Relaxed structures from a DFT study of Ru(C6H6)(tmm) adsorbed on Ru(0001)

They can include metastable forms and reference structures, such as a clean host or a free molecule. Learned potentials proposed many of the starting structures, and made any amorphous part.

A slab (C10H12Ru101), relaxed in rev-vdW-DF2 with the first 50 atoms held:
123
Lattice="13.5531 0 0 -6.7765 11.7373 0 0 0 25" pbc="T T F"
Ru 0 1.565 6
Ru 2.711 1.565 6
Ru 5.421 1.565 6
Ru 8.132 1.565 6
Ru 10.842 1.565 6
Ru -1.355 3.912 6
Ru 1.355 3.912 6
Ru 4.066 3.912 6
Ru 6.777 3.912 6
Ru 9.487 3.912 6
Ru -2.711 6.26 6
Ru 0 6.26 6
Ru 2.711 6.26 6
Ru 5.421 6.26 6
Ru 8.132 6.26 6
Ru -4.066 8.607 6
Ru -1.355 8.607 6
Ru 1.355 8.607 6
Ru 4.066 8.607 6
Ru 6.776 8.607 6
Ru -5.421 10.955 6
Ru -2.711 10.955 6
Ru 0 10.955 6
Ru 2.711 10.955 6
Ru 5.421 10.955 6
Ru 1.355 0.782 8.138
Ru 4.066 0.782 8.138
Ru 6.777 0.782 8.138
Ru 9.487 0.782 8.138
Ru 12.198 0.782 8.138
Ru 0 3.13 8.138
Ru 2.711 3.13 8.138
Ru 5.421 3.13 8.138
Ru 8.132 3.13 8.138
Ru 10.843 3.13 8.138
Ru -1.355 5.477 8.138
Ru 1.355 5.477 8.138
Ru 4.066 5.477 8.138
Ru 6.777 5.477 8.138
Ru 9.487 5.477 8.138
Ru -2.711 7.825 8.138
Ru 0 7.825 8.138
Ru 2.711 7.825 8.138
Ru 5.421 7.825 8.138
Ru 8.132 7.825 8.138
Ru -4.066 10.172 8.138
Ru -1.355 10.172 8.138
Ru 1.355 10.172 8.138
Ru 4.066 10.172 8.138
Ru 6.777 10.172 8.138
Ru -0.002 1.561 10.272
Ru 2.71 1.566 10.28
Ru 5.422 1.564 10.277
Ru 8.128 1.565 10.277
Ru 10.839 1.567 10.279
Ru -1.356 3.913 10.273
Ru 1.352 3.912 10.274
Ru 4.065 3.914 10.277
Ru 6.775 3.913 10.268
Ru 9.486 3.915 10.277
Ru -2.711 6.261 10.273
Ru -0.001 6.266 10.273
Ru 2.709 6.261 10.272
Ru 5.419 6.26 10.277
Ru 8.133 6.26 10.277
Ru -4.067 8.609 10.273
Ru -1.352 8.605 10.274
Ru 1.349 8.605 10.273
Ru 4.064 8.61 10.274
Ru 6.775 8.607 10.28
Ru -5.426 10.958 10.274
Ru -2.712 10.955 10.273
Ru -0.001 10.954 10.273
Ru 2.71 10.955 10.273
Ru 5.424 10.957 10.272
Ru 4.1 0.79 12.331
Ru 6.777 0.776 12.344
Ru 9.451 0.792 12.329
Ru 5.423 3.131 12.339
Ru 8.129 3.131 12.339
Ru -0.002 3.172 12.321
Ru 2.735 3.155 12.331
Ru 10.816 3.156 12.329
Ru -1.356 5.479 12.339
Ru 1.357 5.479 12.339
Ru 4.061 5.481 12.342
Ru 6.777 5.476 12.339
Ru 9.493 5.48 12.344
Ru -2.712 7.823 12.34
Ru 0 7.825 12.345
Ru 2.71 7.823 12.339
Ru 5.411 7.791 12.331
Ru 8.142 7.791 12.331
Ru -4.028 10.15 12.32
Ru -1.354 10.174 12.34
Ru 1.354 10.172 12.339
Ru 4.028 10.153 12.322
Ru 1.394 0.806 12.419
Ru 12.155 0.806 12.419
Ru 6.777 10.127 12.42
C 1.455 0.015 14.601
C 12.081 0.001 14.595
C 0.721 1.272 14.6
C 12.804 1.267 14.594
C 6.045 10.469 14.599
C 7.501 10.476 14.602
H 2.503 0.01 14.901
H 1.232 2.189 14.897
H 12.284 2.177 14.893
H -5.514 9.575 14.901
H 5.516 9.563 14.898
H 4.255 11.724 14.892
Ru 13.54 0.007 16.352
C -0.023 1.406 18.009
C -5.595 11.054 18.024
C 5.547 11.055 18.009
H -0.947 1.98 18.102
H 0.901 1.979 18.114
H -5.562 9.967 18.131
H 5.512 9.969 18.116
H -4.637 11.567 18.13
H 4.588 11.57 18.103
C 13.527 0.015 18.379

A slab (C10H12Ru101), relaxed in rev-vdW-DF2 with the first 50 atoms held:
123
Lattice="13.5531 0 0 -6.7765 11.7373 0 0 0 25" pbc="T T F"
Ru 0 1.565 6
Ru 2.711 1.565 6
Ru 5.421 1.565 6
Ru 8.132 1.565 6
Ru 10.842 1.565 6
Ru -1.355 3.912 6
Ru 1.355 3.912 6
Ru 4.066 3.912 6
Ru 6.777 3.912 6
Ru 9.487 3.912 6
Ru -2.711 6.26 6
Ru 0 6.26 6
Ru 2.711 6.26 6
Ru 5.421 6.26 6
Ru 8.132 6.26 6
Ru -4.066 8.607 6
Ru -1.355 8.607 6
Ru 1.355 8.607 6
Ru 4.066 8.607 6
Ru 6.776 8.607 6
Ru -5.421 10.955 6
Ru -2.711 10.955 6
Ru 0 10.955 6
Ru 2.711 10.955 6
Ru 5.421 10.955 6
Ru 1.355 0.782 8.138
Ru 4.066 0.782 8.138
Ru 6.777 0.782 8.138
Ru 9.487 0.782 8.138
Ru 12.198 0.782 8.138
Ru 0 3.13 8.138
Ru 2.711 3.13 8.138
Ru 5.421 3.13 8.138
Ru 8.132 3.13 8.138
Ru 10.843 3.13 8.138
Ru -1.355 5.477 8.138
Ru 1.355 5.477 8.138
Ru 4.066 5.477 8.138
Ru 6.777 5.477 8.138
Ru 9.487 5.477 8.138
Ru -2.711 7.825 8.138
Ru 0 7.825 8.138
Ru 2.711 7.825 8.138
Ru 5.421 7.825 8.138
Ru 8.132 7.825 8.138
Ru -4.066 10.172 8.138
Ru -1.355 10.172 8.138
Ru 1.355 10.172 8.138
Ru 4.066 10.172 8.138
Ru 6.777 10.172 8.138
Ru -0.002 1.565 10.273
Ru 2.709 1.565 10.273
Ru 5.421 1.565 10.273
Ru 8.135 1.568 10.273
Ru 10.838 1.568 10.273
Ru -1.355 3.914 10.28
Ru 1.356 3.911 10.277
Ru 4.063 3.912 10.277
Ru 6.774 3.914 10.279
Ru 9.486 3.909 10.273
Ru -2.714 6.26 10.274
Ru -0.001 6.261 10.277
Ru 2.709 6.261 10.268
Ru 5.42 6.263 10.277
Ru 8.132 6.261 10.273
Ru -4.067 8.614 10.273
Ru -1.357 8.608 10.272
Ru 1.353 8.608 10.277
Ru 4.067 8.607 10.277
Ru 6.776 8.608 10.273
Ru -5.418 10.953 10.274
Ru -2.717 10.952 10.273
Ru -0.001 10.957 10.274
Ru 2.709 10.954 10.28
Ru 5.42 10.956 10.273
Ru 1.357 0.784 12.34
Ru 4.065 0.782 12.339
Ru 6.739 0.763 12.321
Ru 12.236 0.761 12.32
Ru 0.034 3.138 12.331
Ru 2.711 3.124 12.344
Ru 5.385 3.14 12.33
Ru -1.331 5.503 12.331
Ru 1.357 5.478 12.339
Ru 4.064 5.479 12.339
Ru 6.751 5.503 12.33
Ru 9.485 5.52 12.322
Ru -2.709 7.826 12.339
Ru -0.005 7.828 12.342
Ru 2.711 7.823 12.339
Ru 5.427 7.827 12.344
Ru 8.131 7.826 12.34
Ru 1.346 10.139 12.331
Ru 4.076 10.138 12.331
Ru -4.066 10.172 12.345
Ru -1.356 10.17 12.339
Ru 6.776 10.17 12.34
Ru 9.489 0.736 12.419
Ru 8.09 3.153 12.42
Ru 10.882 3.154 12.419
C 8.759 1.078 14.605
C 10.215 1.077 14.594
C 8.021 2.349 14.591
C 10.947 2.352 14.605
C 8.75 3.61 14.602
C 10.22 3.613 14.595
H 8.226 0.173 14.9
H 10.749 0.174 14.894
H 6.973 2.338 14.893
H 11.997 2.343 14.901
H 8.233 4.523 14.9
H 10.735 4.527 14.896
Ru 9.484 2.345 16.352
C 8.306 1.595 18.01
C 10.715 1.7 18.017
C 9.42 3.734 18.016
H 8.319 0.508 18.11
H 10.796 0.615 18.119
H 7.325 2.066 18.111
H 11.649 2.255 18.121
H 8.472 4.266 18.115
H 10.318 4.347 18.122
C 9.479 2.343 18.38

A slab (C10H12Ru101), relaxed in rev-vdW-DF2 with the first 50 atoms held:
123
Lattice="13.5531 0 0 -6.7765 11.7373 0 0 0 25" pbc="T T F"
Ru 0 1.565 6
Ru 2.711 1.565 6
Ru 5.421 1.565 6
Ru 8.132 1.565 6
Ru 10.842 1.565 6
Ru -1.355 3.912 6
Ru 1.355 3.912 6
Ru 4.066 3.912 6
Ru 6.777 3.912 6
Ru 9.487 3.912 6
Ru -2.711 6.26 6
Ru 0 6.26 6
Ru 2.711 6.26 6
Ru 5.421 6.26 6
Ru 8.132 6.26 6
Ru -4.066 8.607 6
Ru -1.355 8.607 6
Ru 1.355 8.607 6
Ru 4.066 8.607 6
Ru 6.776 8.607 6
Ru -5.421 10.955 6
Ru -2.711 10.955 6
Ru 0 10.955 6
Ru 2.711 10.955 6
Ru 5.421 10.955 6
Ru 1.355 0.782 8.138
Ru 4.066 0.782 8.138
Ru 6.777 0.782 8.138
Ru 9.487 0.782 8.138
Ru 12.198 0.782 8.138
Ru 0 3.13 8.138
Ru 2.711 3.13 8.138
Ru 5.421 3.13 8.138
Ru 8.132 3.13 8.138
Ru 10.843 3.13 8.138
Ru -1.355 5.477 8.138
Ru 1.355 5.477 8.138
Ru 4.066 5.477 8.138
Ru 6.777 5.477 8.138
Ru 9.487 5.477 8.138
Ru -2.711 7.825 8.138
Ru 0 7.825 8.138
Ru 2.711 7.825 8.138
Ru 5.421 7.825 8.138
Ru 8.132 7.825 8.138
Ru -4.066 10.172 8.138
Ru -1.355 10.172 8.138
Ru 1.355 10.172 8.138
Ru 4.066 10.172 8.138
Ru 6.777 10.172 8.138
Ru -0.001 1.569 10.266
Ru 2.708 1.566 10.275
Ru 5.423 1.564 10.272
Ru 8.129 1.565 10.272
Ru 10.842 1.567 10.275
Ru -1.354 3.914 10.274
Ru 1.353 3.914 10.275
Ru 4.064 3.914 10.275
Ru 6.776 3.913 10.282
Ru 9.488 3.913 10.276
Ru -2.71 6.259 10.266
Ru -0.001 6.258 10.274
Ru 2.706 6.259 10.266
Ru 5.421 6.259 10.279
Ru 8.131 6.259 10.279
Ru -4.066 8.608 10.28
Ru -1.356 8.606 10.276
Ru 1.353 8.606 10.275
Ru 4.062 8.608 10.278
Ru 6.776 8.608 10.272
Ru -5.421 10.956 10.279
Ru -2.712 10.954 10.282
Ru -0.002 10.958 10.272
Ru 2.709 10.956 10.281
Ru 5.42 10.956 10.28
Ru 1.363 0.817 12.332
Ru 4.062 0.786 12.341
Ru 6.777 0.782 12.339
Ru 9.49 0.785 12.34
Ru 12.187 0.816 12.333
Ru 0 3.129 12.344
Ru 2.711 3.13 12.34
Ru 5.417 3.132 12.341
Ru 8.136 3.131 12.342
Ru 10.843 3.13 12.341
Ru 6.778 5.416 12.338
Ru -1.358 5.479 12.344
Ru 1.357 5.478 12.344
Ru 4.041 5.453 12.331
Ru 9.513 5.451 12.333
Ru -2.677 7.816 12.333
Ru 0 7.824 12.341
Ru 2.675 7.817 12.332
Ru -4.013 10.203 12.338
Ru -1.355 10.168 12.342
Ru 1.354 10.168 12.341
Ru 4.01 10.204 12.336
Ru 5.392 7.809 12.368
Ru 8.159 7.808 12.373
Ru 6.778 10.205 12.372
C 5.518 7.848 14.622
C 8.056 7.9 14.637
C 6.745 10.072 14.63
C 6.801 7.171 14.691
C 5.514 9.3 14.683
C 8.001 9.349 14.704
H 4.566 9.824 14.847
H 6.822 6.088 14.858
H 4.615 7.303 14.902
H 8.978 7.391 14.922
H -4.626 9.908 14.874
H 6.723 11.125 14.914
Ru 6.752 8.604 16.416
H 5.805 6.626 18.146
C 6.727 7.206 18.072
H 4.553 8.766 18.129
C 5.51 9.286 18.055
C 7.92 9.3 18.105
H 7.653 6.637 18.183
H -4.673 8.792 18.218
H -5.607 10.387 18.205
H 5.467 10.373 18.153
C 6.712 8.596 18.445

A slab (C10H12Ru101), relaxed in rev-vdW-DF2 with the first 50 atoms held:
123
Lattice="13.5531 0 0 -6.7765 11.7373 0 0 0 25" pbc="T T F"
Ru 0 1.565 6
Ru 2.711 1.565 6
Ru 5.421 1.565 6
Ru 8.132 1.565 6
Ru 10.842 1.565 6
Ru -1.355 3.912 6
Ru 1.355 3.912 6
Ru 4.066 3.912 6
Ru 6.777 3.912 6
Ru 9.487 3.912 6
Ru -2.711 6.26 6
Ru 0 6.26 6
Ru 2.711 6.26 6
Ru 5.421 6.26 6
Ru 8.132 6.26 6
Ru -4.066 8.607 6
Ru -1.355 8.607 6
Ru 1.355 8.607 6
Ru 4.066 8.607 6
Ru 6.776 8.607 6
Ru -5.421 10.955 6
Ru -2.711 10.955 6
Ru 0 10.955 6
Ru 2.711 10.955 6
Ru 5.421 10.955 6
Ru 1.355 0.782 8.138
Ru 4.066 0.782 8.138
Ru 6.777 0.782 8.138
Ru 9.487 0.782 8.138
Ru 12.198 0.782 8.138
Ru 0 3.13 8.138
Ru 2.711 3.13 8.138
Ru 5.421 3.13 8.138
Ru 8.132 3.13 8.138
Ru 10.843 3.13 8.138
Ru -1.355 5.477 8.138
Ru 1.355 5.477 8.138
Ru 4.066 5.477 8.138
Ru 6.777 5.477 8.138
Ru 9.487 5.477 8.138
Ru -2.711 7.825 8.138
Ru 0 7.825 8.138
Ru 2.711 7.825 8.138
Ru 5.421 7.825 8.138
Ru 8.132 7.825 8.138
Ru -4.066 10.172 8.138
Ru -1.355 10.172 8.138
Ru 1.355 10.172 8.138
Ru 4.066 10.172 8.138
Ru 6.777 10.172 8.138
Ru 0.001 1.566 10.274
Ru 2.708 1.566 10.275
Ru 5.419 1.566 10.275
Ru 8.132 1.566 10.281
Ru 10.844 1.565 10.276
Ru -1.354 3.912 10.265
Ru 1.355 3.911 10.274
Ru 4.062 3.912 10.266
Ru 6.776 3.911 10.278
Ru 9.486 3.911 10.279
Ru -2.71 6.261 10.279
Ru 0 6.258 10.276
Ru 2.709 6.259 10.275
Ru 5.419 6.261 10.279
Ru 8.131 6.261 10.272
Ru -4.066 8.608 10.279
Ru -1.356 8.607 10.282
Ru 1.354 8.61 10.272
Ru 4.065 8.608 10.281
Ru 6.775 8.609 10.28
Ru -5.423 10.959 10.266
Ru -2.713 10.956 10.276
Ru 0.001 10.954 10.272
Ru 2.707 10.954 10.272
Ru 5.421 10.957 10.275
Ru 1.356 0.781 12.344
Ru 4.067 0.782 12.34
Ru 6.772 0.784 12.34
Ru 9.492 0.784 12.342
Ru 12.198 0.782 12.341
Ru -0.002 3.131 12.344
Ru 2.712 3.13 12.344
Ru 5.395 3.105 12.332
Ru 8.132 3.068 12.337
Ru 10.868 3.103 12.332
Ru -1.32 5.468 12.332
Ru 1.356 5.476 12.341
Ru 4.031 5.47 12.333
Ru 0.001 7.82 12.342
Ru 2.71 7.821 12.341
Ru -2.657 7.854 12.338
Ru 5.366 7.857 12.337
Ru -4.058 10.206 12.332
Ru -1.359 10.175 12.341
Ru 1.356 10.172 12.339
Ru 4.069 10.175 12.341
Ru 6.766 10.206 12.333
Ru 6.748 5.46 12.371
Ru 9.515 5.461 12.37
Ru 8.132 7.857 12.373
C 6.858 5.528 14.628
C 9.397 5.504 14.628
C 8.148 7.714 14.634
C 8.12 4.813 14.689
C 6.897 6.978 14.694
C 9.384 6.955 14.696
H 8.111 3.729 14.854
H 5.94 5.009 14.911
H 10.304 4.968 14.91
H -3.226 7.487 14.863
H 5.964 7.527 14.862
H 8.158 8.767 14.92
Ru 8.134 6.244 16.417
C 8.144 4.846 18.073
C 6.925 6.926 18.081
C 9.334 6.943 18.08
H 7.224 4.266 18.168
H 9.072 4.279 18.165
H -3.255 6.438 18.174
H 5.969 6.407 18.172
H -4.194 8.03 18.177
H 6.884 8.013 18.18
C 8.134 6.237 18.445
